Monoclinic BaSr2Mg2As4 from first principles

BaSr2Mg2As4 was modelled from Ba3Mg2As4 (C2/m; itself a constructed crystal) by replacing 66.7% of the Ba by Sr in an ordered pattern.

Method
VASP relaxed the cell in r2SCAN, with PBE PAW potentials (Mg, As, Sr_sv, Ba_sv_GW), a 520 eV cutoff, Gaussian smearing of 0.02 eV. A copy was also relaxed with PBEsol (VASP) and the machine-learned potential PET-OMat-S.

Computing times, on virtual CPUs of a shared AMD EPYC server
Method | k-points | One run
r2SCAN (VASP) | 6×4×6 | not given
r2SCAN (GPAW) | 6×4×6 | 18 min on 8 CPUs
PBEsol (VASP) | 6×4×6 | not given
TPSS (VASP) | 6×4×6 | not given
Hartree-Fock (VASP) | 3×2×3 | not given
HSE06 (VASP) | 3×2×3 | not given
PET-OMat-S | n/a | under 1 s on 1 CPU
One run is the wall time to compute the 9-atom cell from scratch, at fixed geometry with those k-points, plus any analysis of its bands, orbitals and charges, which differs between methods.

Properties
Method | Formation energy (eV/atom) | Volume per atom (Å³) | Bulk modulus (GPa)
r2SCAN | −1.168 | 27.74 | n/a
PBEsol | −0.972 | 26.96 | n/a
PET-OMat-S | −0.949 | 28.25 | 42

It has no band gap in r2SCAN.

Stability
At 0 K, PET-OMat-S finds no imaginary vibration in a supercell of 18 atoms. Its r2SCAN energy of mixing from Ba3Mg2As4 and Sr3Mg2As4 in the C2/m structure is +22 meV/atom.

Structure
The crystal is monoclinic (C2/m). Its primitive cell in JSON:
{"lattice_angstrom": [[0.0, 4.415, 0.0], [-2.8074, 0.0, 6.7824], [8.3789, -2.2075, -0.1029]], "species": ["Mg", "Mg", "As", "As", "As", "As", "Ba", "Sr", "Sr"], "fractional": [[0.3226, 0.0247, 0.6453], [0.6774, 0.9753, 0.3547], [0.2124, 0.2012, 0.4248], [0.7876, 0.7988, 0.5752], [0.4904, 0.3227, 0.9808], [0.5096, 0.6773, 0.0192], [0.0, 0.0, 0.0], [0.1404, 0.5565, 0.2808], [0.8596, 0.4435, 0.7192]]}